Relaxed surfaces of CaNiAl4 (Cmcm)

Miller indices refer to the conventional cell with roughly a = 4.1 Å, b = 15.6 Å, c = 6.6 Å. A slab's termination, or an adsorbate's site, needn't be the most stable one. Unless it was free, the lattice is the bulk crystal's, which may come from another functional.

A (010) slab (32 Al, 8 Ca and 8 Ni atoms), relaxed in r2SCAN:
48
Lattice="6.6286 0 0 0 8.1159 0 0 0 30.5764" pbc="T T F"
Al 3.582 0 7.795
Al 6.361 0 7.795
Al 4.971 2.066 8.754
Al 4.971 6.05 8.754
Ca 1.657 2.015 9.251
Ca 1.657 6.1 9.251
Al 3.694 0 10.539
Al 6.249 0 10.539
Al 3.687 4.058 10.525
Al 6.256 4.058 10.525
Ni 4.971 2.055 11.092
Ni 4.971 6.061 11.092
Ni 1.657 4.058 11.727
Ni 1.657 0 11.768
Al 0.363 2.028 12.343
Al 2.951 2.028 12.343
Al 0.363 6.088 12.343
Al 2.951 6.088 12.343
Ca 4.971 0 13.435
Ca 4.971 4.058 13.449
Al 1.657 0 14.081
Al 1.657 4.058 14.057
Al 0 2.023 15.288
Al 3.314 2.023 15.288
Al 0 6.093 15.288
Al 3.314 6.093 15.288
Al 4.971 0 16.496
Al 4.971 4.058 16.519
Ca 1.657 0 17.141
Ca 1.657 4.058 17.127
Al 3.677 2.028 18.233
Al 6.266 2.028 18.233
Al 3.677 6.088 18.233
Al 6.266 6.088 18.233
Ni 4.971 0 18.809
Ni 4.971 4.058 18.85
Ni 1.657 2.055 19.485
Ni 1.657 6.061 19.485
Al 0.379 0 20.037
Al 2.935 0 20.037
Al 0.373 4.058 20.051
Al 2.941 4.058 20.051
Ca 4.971 2.015 21.325
Ca 4.971 6.1 21.325
Al 1.657 2.066 21.822
Al 1.657 6.05 21.822
Al 0.268 0 22.782
Al 3.047 0 22.782

A (010) slab (16 Al, 4 Ca and 4 Ni atoms), relaxed in r2SCAN with the first 9 atoms held:
24
Lattice="4.0579 0 0 0 6.6286 0 0 0 29.3711" pbc="T T F"
Ni 0 1.657 11.778
Al 2.029 0.358 12.329
Al 2.029 2.957 12.329
Ca 0 4.971 13.411
Al 0 1.657 14.083
Al 2.029 0 15.288
Al 2.029 3.314 15.288
Al 0 4.971 16.493
Ca 0 1.657 17.165
Al 0 3.539 7.734
Al 0 6.403 7.734
Al 2.029 4.971 8.689
Ca 2.029 1.657 9.256
Al 0 3.672 10.515
Al 0 6.271 10.515
Ni 2.029 4.971 11.05
Al 2.029 3.683 18.243
Al 2.029 6.259 18.243
Ni 0 4.971 18.829
Ni 2.029 1.657 19.45
Al 0 0.362 20.082
Al 0 2.952 20.082
Ca 2.029 4.971 21.351
Al 2.029 1.657 21.755

A (112) slab (40 Al, 10 Ca and 10 Ni atoms), relaxed in r2SCAN:
60
Lattice="8.0385 0 0 -2.0485 10.2766 0 0 0 26.6607" pbc="T T F"
Al 5.702 0.51 7.581
Ni 4.647 2.599 7.842
Ca 5.156 8.019 7.825
Al 4.728 4.991 7.994
Al 6.865 2.999 8.215
Al 0.521 0.53 8.432
Ca 1.868 3.613 8.439
Al -0.584 5.73 8.39
Al 2.31 6.746 8.404
Al 0.176 8.573 8.534
Ni 2.456 9.088 8.794
Al 3.31 0.963 8.902
Al 4.65 3.35 10.067
Ni 3.543 5.569 10.161
Ca 6.2 0.726 10.57
Al 5.799 5.979 10.579
Al 3.642 7.993 10.559
Al -1.547 8.785 10.776
Al -0.524 3.658 10.865
Al 1.336 9.595 10.948
Al 1.165 1.309 10.982
Ca 0.777 6.573 11.155
Ni 3.397 1.76 11.371
Al 2.342 3.988 11.536
Al 3.617 6.297 12.539
Ni 2.585 8.536 12.745
Al 4.657 0.695 13.13
Ca 5.191 3.708 13.069
Al 4.83 8.965 13.109
Al 7.526 1.5 13.33
Al 6.502 6.639 13.33
Al 2.357 2.306 13.531
Al 0.136 4.312 13.552
Ca -0.225 9.569 13.592
Ni 2.381 4.741 13.916
Al 1.349 6.98 14.121
Al 2.624 9.289 15.125
Ni 3.618 1.241 15.29
Ca 4.189 6.705 15.506
Al 5.85 1.691 15.678
Al 3.63 3.682 15.712
Al 5.49 9.619 15.795
Al 6.513 4.492 15.884
Ca 0.814 2.274 16.091
Al 1.323 5.284 16.102
Al -0.833 7.298 16.082
Ni 1.423 7.708 16.499
Al 0.316 9.927 16.593
Al 3.704 2.037 17.758
Ni 2.51 4.19 17.866
Al 4.789 4.704 18.127
Al 6.493 2.47 18.228
Ca 3.097 9.664 18.222
Al 2.655 6.531 18.257
Al 5.55 7.548 18.27
Al 0.149 0.001 18.446
Al 0.238 8.286 18.667
Ni 2.368 0.401 18.819
Ca -0.191 5.258 18.835
Al 1.313 2.491 19.079

A (021) slab (48 Al, 12 Ca and 12 Ni atoms), relaxed in r2SCAN:
72
Lattice="4.0579 0 0 0 20.439 0 0 0 30.2425" pbc="T T F"
Ca 0 12.103 7.429
Ca 0 7.183 7.531
Al 2.029 9.751 7.877
Al 2.029 14.205 8.383
Al 0 4.035 8.537
Ni 2.029 5.366 8.988
Ni 0 15.461 8.968
Al 0 9.836 9.694
Al 0 17.791 9.692
Al 2.029 7.65 9.792
Al 2.029 20.404 9.759
Al 2.029 11.775 9.983
Al 0 1.767 10.111
Al 2.029 16.049 10.172
Al 0 5.814 10.427
Al 2.029 3.642 10.524
Al 0 13.761 10.474
Ni 2.029 18.388 10.895
Ni 0 8.064 11.184
Al 0 19.628 11.62
Al 2.029 9.337 11.776
Ca 0 16.469 12.513
Ca 2.029 1.347 12.631
Al 0 3.777 12.587
Ca 0 11.488 12.551
Al 2.029 14.006 12.551
Ca 2.029 6.252 12.703
Al 2.029 18.655 13.339
Al 0 8.376 13.548
Ni 0 19.901 14.044
Ni 2.029 9.658 14.144
Al 0 14.148 14.592
Al 2.029 3.953 14.743
Al 0 1.771 14.844
Al 2.029 11.968 14.758
Al 2.029 16.111 14.985
Al 0 5.948 15.258
Al 2.029 20.289 15.399
Al 0 10.092 15.485
Al 0 18.106 15.5
Al 2.029 7.912 15.65
Ni 0 12.401 16.099
Ni 2.029 2.159 16.199
Al 2.029 13.684 16.694
Al 0 3.404 16.903
Ca 0 15.808 17.54
Ca 0 0.274 17.611
Ca 2.029 5.591 17.729
Al 0 8.054 17.692
Ca 2.029 10.571 17.692
Al 2.029 18.282 17.655
Al 0 12.722 18.467
Al 2.029 2.431 18.623
Ni 2.029 13.996 19.059
Ni 0 3.672 19.347
Al 0 18.418 19.719
Al 2.029 8.298 19.769
Al 2.029 16.246 19.815
Al 0 6.011 20.071
Al 2.029 20.292 20.132
Al 0 10.285 20.26
Al 0 1.655 20.484
Al 2.029 12.224 20.549
Al 0 14.41 20.45
Al 2.029 4.269 20.551
Ni 2.029 6.599 21.274
Ni 0 16.694 21.255
Al 2.029 18.025 21.705
Al 0 7.854 21.86
Al 0 12.309 22.366
Ca 2.029 14.877 22.711
Ca 2.029 9.957 22.813

A (100) slab (48 Al, 12 Ca and 12 Ni atoms), relaxed in r2SCAN:
72
Lattice="6.6286 0 0 0 15.5564 0 0 0 25.1648" pbc="T T F"
Ca 1.657 1.997 7.294
Ca 4.971 13.56 7.294
Al 0.322 4.974 7.51
Al 2.993 4.974 7.51
Al 3.636 10.582 7.51
Al 6.307 10.582 7.51
Ni 4.971 3.587 7.578
Ni 1.657 11.969 7.578
Al 4.971 1.27 7.657
Al 0 7.778 7.726
Al 3.314 7.778 7.726
Al 1.657 14.286 7.657
Al 0 0 9.455
Al 3.314 0 9.455
Al 3.661 2.978 9.509
Al 6.281 2.978 9.509
Ni 1.657 4.25 9.547
Ni 4.971 11.306 9.547
Al 0.347 12.579 9.509
Al 2.967 12.579 9.509
Ca 4.971 5.894 9.606
Al 1.657 6.558 9.589
Al 4.971 8.998 9.589
Ca 1.657 9.663 9.606
Al 4.971 1.22 11.484
Al 1.657 14.336 11.484
Ca 1.657 1.856 11.559
Ni 4.971 3.522 11.556
Al 0.365 4.809 11.585
Al 2.95 4.809 11.585
Al 0 7.778 11.583
Al 3.314 7.778 11.583
Al 3.679 10.748 11.585
Al 6.264 10.748 11.585
Ni 1.657 12.034 11.556
Ca 4.971 13.7 11.559
Al 0 0 13.582
Al 3.314 0 13.582
Al 3.679 2.969 13.58
Al 6.264 2.969 13.58
Ni 1.657 4.256 13.609
Ca 4.971 5.922 13.606
Ca 1.657 9.635 13.606
Ni 4.971 11.3 13.609
Al 0.365 12.587 13.58
Al 2.95 12.587 13.58
Al 1.657 6.558 13.681
Al 4.971 8.998 13.681
Al 4.971 1.22 15.576
Ca 1.657 1.885 15.559
Ni 4.971 3.528 15.617
Ni 1.657 12.028 15.617
Ca 4.971 13.672 15.559
Al 1.657 14.336 15.576
Al 0.347 4.8 15.656
Al 2.967 4.8 15.656
Al 0 7.778 15.71
Al 3.314 7.778 15.71
Al 3.661 10.756 15.656
Al 6.281 10.756 15.656
Al 0 0 17.439
Al 3.314 0 17.439
Al 1.657 6.508 17.508
Al 4.971 9.048 17.508
Ni 1.657 4.191 17.587
Ni 4.971 11.365 17.587
Al 3.636 2.804 17.655
Al 6.307 2.804 17.655
Al 0.322 12.752 17.655
Al 2.993 12.752 17.655
Ca 4.971 5.782 17.871
Ca 1.657 9.775 17.871

A (150) slab (40 Al, 10 Ca and 10 Ni atoms), relaxed in r2SCAN:
60
Lattice="6.6286 0 0 0 12.7835 0 0 0 26.7327" pbc="T T F"
Ni 4.971 5.523 7.783
Ca 4.971 8.5 7.996
Al 4.971 0.492 8.225
Al 3.675 3.63 8.345
Al 6.268 3.63 8.345
Al 1.657 8.9 8.519
Al 3.396 11.111 8.533
Al 6.547 11.111 8.533
Ca 1.657 1.114 8.552
Al 0.371 6.328 8.622
Al 2.944 6.328 8.622
Ni 1.657 4.303 9.283
Ni 4.971 2.164 9.833
Ca 4.971 5.364 10.678
Al 4.971 10.334 10.664
Al 3.67 0.226 10.763
Al 6.273 0.226 10.763
Al 0.352 2.981 10.937
Al 2.963 2.981 10.937
Al 0.107 8.056 10.859
Al 3.208 8.056 10.859
Al 1.657 5.683 11.154
Ca 1.657 10.773 11.186
Ni 1.657 1.07 11.759
Ni 4.971 11.782 12.488
Ca 4.971 2.082 13.093
Al 4.971 7.188 13.131
Al 3.672 9.847 13.27
Al 6.271 9.847 13.27
Al 0 4.83 13.366
Al 3.314 4.83 13.366
Al 0.358 12.598 13.462
Al 2.956 12.598 13.462
Al 1.657 2.473 13.602
Ca 1.657 7.579 13.639
Ni 1.657 10.662 14.245
Ni 4.971 8.591 14.973
Ca 4.971 11.671 15.546
Al 4.971 3.978 15.578
Al 3.666 6.68 15.796
Al 6.277 6.68 15.796
Al 3.421 1.605 15.874
Al 6.522 1.605 15.874
Al 0.356 9.435 15.969
Al 2.959 9.435 15.969
Ca 1.657 4.297 16.055
Al 1.657 12.111 16.069
Ni 1.657 7.497 16.9
Ni 4.971 5.358 17.449
Al 3.685 3.333 18.111
Al 6.258 3.333 18.111
Al 4.971 0.761 18.214
Ca 4.971 8.547 18.18
Al 0.082 11.334 18.199
Al 3.232 11.334 18.199
Al 0.361 6.031 18.388
Al 2.953 6.031 18.388
Al 1.657 9.169 18.508
Ca 1.657 1.161 18.736
Ni 1.657 4.138 18.95
